Relaxed structures from a DFT study of pyridine adsorbed on amorphous Si3N4 with 4.3 NH2 and 4.3 NH per nm²

They can include metastable forms and reference structures, such as a clean host or a free molecule. Learned potentials proposed many of the starting structures, and made any amorphous part.

A slab (C5H33N47Si31), relaxed in r2SCAN+rVV10 with the first 39 atoms held:
116
Lattice="10.7284 0 0 0.5929 10.8538 0 0 0 30" pbc="T T F"
H 2.188 4.547 5
H 5.754 2.33 5.18
H 10.494 4.261 5.169
H 3.997 7.335 5.398
H 6.981 8.052 5.417
H 3.483 2.948 5.589
H 6.258 10.457 5.727
H 5.228 4.859 5.786
Si 1.007 4.577 5.898
H 1.956 8.568 6.009
H 10.335 1.802 6.179
N 3.734 6.919 6.282
Si 5.192 1.868 6.478
N 3.711 2.662 6.536
N 8.811 6.255 6.483
H 2.967 10.382 6.474
N 5.474 0.144 6.553
H 8.732 0.884 6.606
H 11.187 8.916 6.608
N 0.959 6.191 6.706
Si 7.428 7.49 6.714
N 8.138 0.096 6.828
Si 4.791 5.75 6.882
Si 2.231 7.385 6.867
N 10.335 8.554 7.019
N 1.193 3.546 7.276
Si 10.277 6.88 7.401
N 3.258 10.443 7.433
Si 10.619 2.415 7.501
N 6.178 6.616 7.522
Si 6.697 0.455 7.707
N 6.376 2.136 7.84
Si 2.889 3.427 7.774
Si 9.291 9.658 7.783
Si 8.696 4.95 7.914
N 7.897 8.588 7.904
N 9.094 3.269 7.985
N 3.942 4.813 8.137
N 2.371 7.853 8.543
Si 2.25 0.8 8.607
N 0.532 1.136 8.577
Si 3.467 9.268 8.645
Si 7.49 3.034 8.838
N 9.791 5.976 8.788
N 7.277 4.751 8.902
N 3.07 2.268 8.997
N 4.973 8.647 8.991
Si 6.624 8.932 9.01
Si 6.406 6.205 9.217
N 7.121 10.533 9.339
N 9.688 10.473 9.318
Si 3.91 5.091 9.82
N 3.387 10.575 9.803
Si 10.562 0.22 9.938
Si 1.99 7.097 10.116
N 6.947 7.638 10.142
N 4.996 6.278 10.226
N 2.297 5.354 10.288
Si 10.045 5.761 10.447
N 7.764 2.455 10.455
Si 8.45 10.286 10.489
Si 3.638 2.445 10.619
N 4.633 3.785 10.606
Si 4.765 7.952 10.628
N 1.007 9.681 10.749
N 10.512 4.112 10.788
N 0.404 7.052 10.766
N 3.074 8.01 11.142
N 4.709 1.246 11.221
Si 9.415 2.782 11.25
N 10.451 1.362 11.275
N 8.961 8.82 11.332
Si 4.295 10.706 11.267
Si 1.438 4.261 11.374
Si 10.644 8.564 11.443
Si 6.419 1.73 11.514
H 5.041 4.065 11.488
N 8.758 6.045 11.539
N 2.21 2.707 11.584
Si 7.893 7.493 11.563
N 5.215 9.3 11.678
H 6.179 9.602 11.792
N 7.276 0.283 11.852
H 8.484 5.257 12.12
Si 2.189 9.271 12.099
Si 1.238 1.409 12.22
N 2.308 0.016 12.336
H 8.15 10.834 12.771
N 6.216 2.718 12.907
N 8.972 3.258 12.865
N 1.469 4.941 12.973
N 6.951 7.408 12.994
N 0.758 8.742 12.958
H 6.775 3.541 13.07
H 0.881 5.755 13.104
H 6.236 8.081 13.224
H 5.288 2.782 13.295
H 3.06 6.63 13.251
H 8.441 2.582 13.4
H 9.809 3.477 13.396
H 1.263 4.255 13.69
H 0.784 8.074 13.714
N 0.744 1.851 13.831
H 7.395 7.036 13.82
N 3.315 8.597 13.831
C 3.48 7.281 14.008
H 10.664 1.334 14.156
H 1.482 1.727 14.514
H 3.661 10.487 14.52
C 3.818 9.438 14.739
C 4.16 6.762 15.098
H 4.268 5.689 15.188
C 4.519 8.998 15.85
C 4.698 7.632 16.034
H 4.923 9.718 16.55
H 5.249 7.258 16.888

A slab (C5H33N47Si31), relaxed in r2SCAN+rVV10 with the first 39 atoms held:
116
Lattice="10.7284 0 0 0.5929 10.8538 0 0 0 30" pbc="T T F"
H 2.188 4.547 5
H 5.754 2.33 5.18
H 10.494 4.261 5.169
H 3.997 7.335 5.398
H 6.981 8.052 5.417
H 3.483 2.948 5.589
H 6.258 10.457 5.727
H 5.228 4.859 5.786
Si 1.007 4.577 5.898
H 1.956 8.568 6.009
H 10.335 1.802 6.179
N 3.734 6.919 6.282
Si 5.192 1.868 6.478
N 3.711 2.662 6.536
N 8.811 6.255 6.483
H 2.967 10.382 6.474
N 5.474 0.144 6.553
H 8.732 0.884 6.606
H 11.187 8.916 6.608
N 0.959 6.191 6.706
Si 7.428 7.49 6.714
N 8.138 0.096 6.828
Si 4.791 5.75 6.882
Si 2.231 7.385 6.867
N 10.335 8.554 7.019
N 1.193 3.546 7.276
Si 10.277 6.88 7.401
N 3.258 10.443 7.433
Si 10.619 2.415 7.501
N 6.178 6.616 7.522
Si 6.697 0.455 7.707
N 6.376 2.136 7.84
Si 2.889 3.427 7.774
Si 9.291 9.658 7.783
Si 8.696 4.95 7.914
N 7.897 8.588 7.904
N 9.094 3.269 7.985
N 3.942 4.813 8.137
N 2.371 7.853 8.543
Si 2.258 0.798 8.612
N 0.538 1.132 8.572
Si 3.48 9.266 8.634
Si 7.494 3.03 8.834
N 9.798 5.966 8.786
N 7.275 4.742 8.895
N 3.073 2.267 8.999
N 4.978 8.629 8.996
Si 6.638 8.921 9.04
Si 6.424 6.203 9.215
N 7.12 10.532 9.343
N 9.682 10.477 9.329
Si 3.911 5.106 9.82
N 3.423 10.569 9.8
Si 10.561 0.228 9.933
Si 1.953 7.09 10.103
N 7.036 7.593 10.1
N 5.013 6.286 10.249
N 2.289 5.357 10.276
Si 10.03 5.754 10.447
N 7.779 2.455 10.451
Si 8.441 10.329 10.51
Si 3.649 2.455 10.62
N 4.632 3.8 10.595
Si 4.689 7.949 10.611
N 1.012 9.688 10.737
N 10.514 4.116 10.807
N 11.102 7.062 10.764
N 3.03 7.983 11.139
N 4.731 1.27 11.236
N 10.477 1.368 11.268
Si 9.424 2.775 11.257
Si 4.349 10.713 11.255
Si 1.444 4.266 11.375
N 8.957 8.862 11.387
Si 6.441 1.762 11.532
H 5.088 4.046 11.463
N 8.729 6.031 11.526
Si 7.917 7.514 11.543
Si 10.642 8.585 11.45
N 2.223 2.718 11.587
N 5.246 9.289 11.578
N 7.387 0.387 11.892
Si 2.198 9.287 12.066
Si 1.261 1.41 12.213
H 8.556 5.303 12.211
N 2.34 0.018 12.32
H 5.795 9.15 12.418
H 7.863 10.673 12.718
N 6.193 2.804 12.872
N 8.985 3.215 12.888
N 1.497 4.961 12.969
N 7.019 7.648 13.033
N 0.782 8.761 12.953
H 0.926 5.789 13.089
H 6.857 3.503 13.165
H 3.137 6.627 13.24
H 6.35 6.915 13.235
H 5.289 2.855 13.309
H 8.518 2.468 13.391
H 9.832 3.426 13.407
H 1.272 4.287 13.693
H 0.823 8.09 13.706
N 0.767 1.845 13.828
H 7.607 7.774 13.847
N 3.36 8.595 13.823
C 3.534 7.281 14.008
H 10.711 1.295 14.159
H 1.517 1.745 14.502
H 3.648 10.488 14.527
C 3.819 9.441 14.75
C 4.179 6.77 15.124
H 4.284 5.697 15.228
C 4.487 9.01 15.886
C 4.674 7.648 16.078
H 4.853 9.736 16.602
H 5.193 7.28 16.956

A slab (C5H33N47Si31), relaxed in r2SCAN+rVV10 with the first 39 atoms held:
116
Lattice="10.7284 0 0 0.5929 10.8538 0 0 0 30" pbc="T T F"
H 2.188 4.547 5
H 5.754 2.33 5.18
H 10.494 4.261 5.169
H 3.997 7.335 5.398
H 6.981 8.052 5.417
H 3.483 2.948 5.589
H 6.258 10.457 5.727
H 5.228 4.859 5.786
Si 1.007 4.577 5.898
H 1.956 8.568 6.009
H 10.335 1.802 6.179
N 3.734 6.919 6.282
Si 5.192 1.868 6.478
N 3.711 2.662 6.536
N 8.811 6.255 6.483
H 2.967 10.382 6.474
N 5.474 0.144 6.553
H 8.732 0.884 6.606
H 11.187 8.916 6.608
N 0.959 6.191 6.706
Si 7.428 7.49 6.714
N 8.138 0.096 6.828
Si 4.791 5.75 6.882
Si 2.231 7.385 6.867
N 10.335 8.554 7.019
N 1.193 3.546 7.276
Si 10.277 6.88 7.401
N 3.258 10.443 7.433
Si 10.619 2.415 7.501
N 6.178 6.616 7.522
Si 6.697 0.455 7.707
N 6.376 2.136 7.84
Si 2.889 3.427 7.774
Si 9.291 9.658 7.783
Si 8.696 4.95 7.914
N 7.897 8.588 7.904
N 9.094 3.269 7.985
N 3.942 4.813 8.137
N 2.371 7.853 8.543
Si 2.255 0.795 8.613
N 0.534 1.134 8.561
Si 3.485 9.261 8.633
Si 7.496 3.031 8.836
N 9.805 5.958 8.786
N 7.271 4.739 8.883
N 3.073 2.26 8.995
N 4.981 8.639 9.026
Si 6.645 8.911 9.043
Si 6.429 6.201 9.217
N 7.1 10.529 9.344
N 9.642 10.511 9.32
Si 3.917 5.103 9.821
N 3.41 10.561 9.81
Si 10.518 0.266 9.9
Si 1.958 7.069 10.107
N 7.052 7.584 10.089
N 5.014 6.284 10.245
N 2.29 5.348 10.269
Si 10.027 5.741 10.449
N 7.789 2.465 10.456
Si 8.417 10.333 10.515
Si 3.652 2.449 10.617
N 4.63 3.794 10.593
Si 4.708 7.939 10.632
N 0.951 9.683 10.629
N 10.528 4.114 10.838
N 11.101 7.054 10.768
N 3.034 7.992 11.15
N 4.737 1.268 11.231
N 10.48 1.358 11.269
Si 9.429 2.776 11.277
Si 4.373 10.707 11.254
Si 1.466 4.261 11.396
Si 10.621 8.573 11.434
N 8.939 8.861 11.395
Si 6.448 1.776 11.535
H 5.082 4.038 11.466
N 8.695 5.997 11.492
N 2.224 2.693 11.58
Si 7.9 7.493 11.565
N 5.276 9.283 11.602
Si 2.14 9.361 11.842
N 7.388 0.4 11.895
Si 1.269 1.396 12.22
H 8.633 5.339 12.261
N 2.945 10.826 12.323
H 5.521 9.112 12.568
H 7.809 10.673 12.705
N 6.19 2.841 12.848
N 8.999 3.185 12.916
N 0.861 8.795 12.89
N 1.611 4.964 12.963
N 7.052 7.498 13.049
H 1.253 5.901 13.085
H 6.888 3.488 13.178
H 5.309 2.863 13.334
H 8.553 2.424 13.419
H 9.842 3.419 13.431
H 6.684 6.647 13.442
H 0.999 8.075 13.586
H 1.36 4.37 13.742
H 7.058 8.268 13.708
N 0.782 1.815 13.832
H 10.678 1.319 14.127
H 1.512 1.63 14.51
H 9.249 8.727 14.481
N 7.622 9.937 14.837
C 8.928 9.664 14.924
H 5.542 0.452 15.229
C 6.603 0.247 15.335
H 10.895 10.244 15.534
C 9.848 10.519 15.514
C 7.446 1.169 15.94
C 8.799 0.869 16.035
H 7.049 2.103 16.316
H 9.486 1.569 16.496

A slab (C5H33N47Si31), relaxed in r2SCAN+rVV10 with the first 39 atoms held:
116
Lattice="10.7284 0 0 0.5929 10.8538 0 0 0 30" pbc="T T F"
H 2.188 4.547 5
H 5.754 2.33 5.18
H 10.494 4.261 5.169
H 3.997 7.335 5.398
H 6.981 8.052 5.417
H 3.483 2.948 5.589
H 6.258 10.457 5.727
H 5.228 4.859 5.786
Si 1.007 4.577 5.898
H 1.956 8.568 6.009
H 10.335 1.802 6.179
N 3.734 6.919 6.282
Si 5.192 1.868 6.478
N 3.711 2.662 6.536
N 8.811 6.255 6.483
H 2.967 10.382 6.474
N 5.474 0.144 6.553
H 8.732 0.884 6.606
H 11.187 8.916 6.608
N 0.959 6.191 6.706
Si 7.428 7.49 6.714
N 8.138 0.096 6.828
Si 4.791 5.75 6.882
Si 2.231 7.385 6.867
N 10.335 8.554 7.019
N 1.193 3.546 7.276
Si 10.277 6.88 7.401
N 3.258 10.443 7.433
Si 10.619 2.415 7.501
N 6.178 6.616 7.522
Si 6.697 0.455 7.707
N 6.376 2.136 7.84
Si 2.889 3.427 7.774
Si 9.291 9.658 7.783
Si 8.696 4.95 7.914
N 7.897 8.588 7.904
N 9.094 3.269 7.985
N 3.942 4.813 8.137
N 2.371 7.853 8.543
Si 2.254 0.796 8.611
N 0.533 1.133 8.559
Si 3.483 9.26 8.633
Si 7.498 3.031 8.833
N 9.806 5.957 8.786
N 7.27 4.738 8.882
N 3.069 2.261 8.998
N 4.98 8.643 9.032
Si 6.645 8.909 9.043
Si 6.428 6.2 9.218
N 7.098 10.528 9.342
N 9.642 10.513 9.319
Si 3.916 5.102 9.822
N 3.408 10.562 9.808
Si 10.521 0.263 9.897
Si 1.956 7.071 10.109
N 7.052 7.583 10.089
N 5.013 6.285 10.244
N 2.289 5.35 10.271
Si 10.028 5.741 10.45
N 7.795 2.464 10.453
Si 8.417 10.335 10.511
Si 3.65 2.451 10.62
N 4.625 3.795 10.595
Si 4.707 7.938 10.635
N 0.953 9.678 10.622
N 10.53 4.114 10.838
N 11.099 7.055 10.772
N 4.739 1.269 11.233
N 3.033 7.992 11.153
Si 4.376 10.706 11.244
N 10.484 1.353 11.266
Si 9.435 2.773 11.275
Si 1.467 4.264 11.4
Si 10.615 8.577 11.437
N 8.933 8.864 11.392
Si 6.452 1.784 11.526
H 5.085 4.02 11.472
N 8.691 5.991 11.483
N 2.223 2.693 11.588
Si 7.901 7.49 11.565
N 5.279 9.281 11.607
Si 2.136 9.361 11.842
N 7.389 0.405 11.894
Si 1.269 1.392 12.22
H 8.649 5.358 12.273
N 2.951 10.822 12.322
H 5.496 9.159 12.588
H 7.752 10.655 12.671
N 6.194 2.899 12.799
N 9.011 3.164 12.92
N 0.851 8.816 12.888
N 1.608 4.972 12.965
H 1.263 5.914 13.079
N 7.115 7.45 13.082
H 6.953 3.451 13.17
H 8.592 2.379 13.409
H 5.419 2.769 13.427
H 9.858 3.4 13.431
H 6.61 6.621 13.358
H 0.956 8.136 13.627
H 6.824 8.261 13.612
H 1.35 4.388 13.748
N 0.781 1.795 13.839
H 10.723 1.237 14.15
H 1.533 1.656 14.504
H 4.561 10.767 14.47
N 6.504 10.089 14.616
H 8.489 9.588 14.846
C 4.94 0.1 14.922
C 7.72 10.304 15.128
C 5.14 1.197 15.75
C 7.423 0.526 15.955
H 4.32 1.871 15.967
H 8.428 0.658 16.337
C 6.407 1.416 16.273
H 6.601 2.269 16.913

A slab (H28N46Si31), relaxed in r2SCAN+rVV10 with the first 39 atoms held:
105
Lattice="10.7284 0 0 0.5929 10.8538 0 0 0 26" pbc="T T F"
H 2.188 4.547 5
H 5.754 2.33 5.18
H 10.494 4.261 5.169
H 3.997 7.335 5.398
H 6.981 8.052 5.417
H 3.483 2.948 5.589
H 6.258 10.457 5.727
H 5.228 4.859 5.786
Si 1.007 4.577 5.898
H 1.956 8.568 6.009
H 10.335 1.802 6.179
N 3.734 6.919 6.282
Si 5.192 1.868 6.478
N 3.711 2.662 6.536
N 8.811 6.255 6.483
H 2.967 10.382 6.474
N 5.474 0.144 6.553
H 8.732 0.884 6.606
H 11.187 8.916 6.608
N 0.959 6.191 6.706
Si 7.428 7.49 6.714
N 8.138 0.096 6.828
Si 4.791 5.75 6.882
Si 2.231 7.385 6.867
N 10.335 8.554 7.019
N 1.193 3.546 7.276
Si 10.277 6.88 7.401
N 3.258 10.443 7.433
Si 10.619 2.415 7.501
N 6.178 6.616 7.522
Si 6.697 0.455 7.707
N 6.376 2.136 7.84
Si 2.889 3.427 7.774
Si 9.291 9.658 7.783
Si 8.696 4.95 7.914
N 7.897 8.588 7.904
N 9.094 3.269 7.985
N 3.942 4.813 8.137
N 2.371 7.853 8.543
Si 2.254 0.796 8.612
N 0.534 1.143 8.567
Si 3.473 9.262 8.639
Si 7.492 3.033 8.843
N 9.797 5.968 8.789
N 7.276 4.75 8.899
N 3.075 2.261 8.994
N 4.974 8.641 8.992
Si 6.623 8.93 9.009
Si 6.405 6.203 9.218
N 7.101 10.532 9.34
N 9.648 10.518 9.304
Si 3.914 5.085 9.821
N 3.395 10.565 9.811
Si 10.522 0.264 9.901
Si 1.998 7.076 10.111
N 6.943 7.638 10.144
N 4.995 6.275 10.227
N 2.298 5.344 10.274
N 7.771 2.462 10.465
Si 10.056 5.75 10.45
Si 8.431 10.297 10.489
Si 3.641 2.438 10.62
N 4.632 3.78 10.61
Si 4.777 7.948 10.632
N 0.956 9.678 10.618
N 10.53 4.11 10.815
N 0.411 7.047 10.757
N 3.074 8.022 11.14
N 4.718 1.245 11.226
N 10.45 1.352 11.277
Si 9.422 2.785 11.27
N 8.961 8.822 11.319
Si 4.325 10.701 11.278
Si 1.465 4.26 11.395
Si 10.637 8.556 11.414
Si 6.425 1.743 11.528
H 5.024 4.057 11.501
N 8.757 6.04 11.525
N 2.209 2.685 11.575
Si 7.894 7.487 11.563
N 5.222 9.285 11.694
H 6.186 9.574 11.835
N 7.272 0.286 11.859
Si 2.132 9.356 11.851
H 8.511 5.269 12.138
Si 1.244 1.4 12.23
N 2.906 10.833 12.328
H 8.154 10.839 12.775
N 6.219 2.741 12.903
N 8.985 3.261 12.881
N 0.844 8.795 12.877
N 1.607 4.97 12.954
N 6.969 7.406 12.997
H 6.785 3.554 13.083
H 1.312 5.928 13.066
H 6.214 8.03 13.231
H 5.316 2.77 13.348
H 8.445 2.596 13.422
H 9.821 3.481 13.413
H 0.941 8.133 13.631
H 1.344 4.402 13.747
N 0.758 1.851 13.83
H 7.393 6.994 13.813
H 10.693 1.324 14.174
H 1.509 1.746 14.502
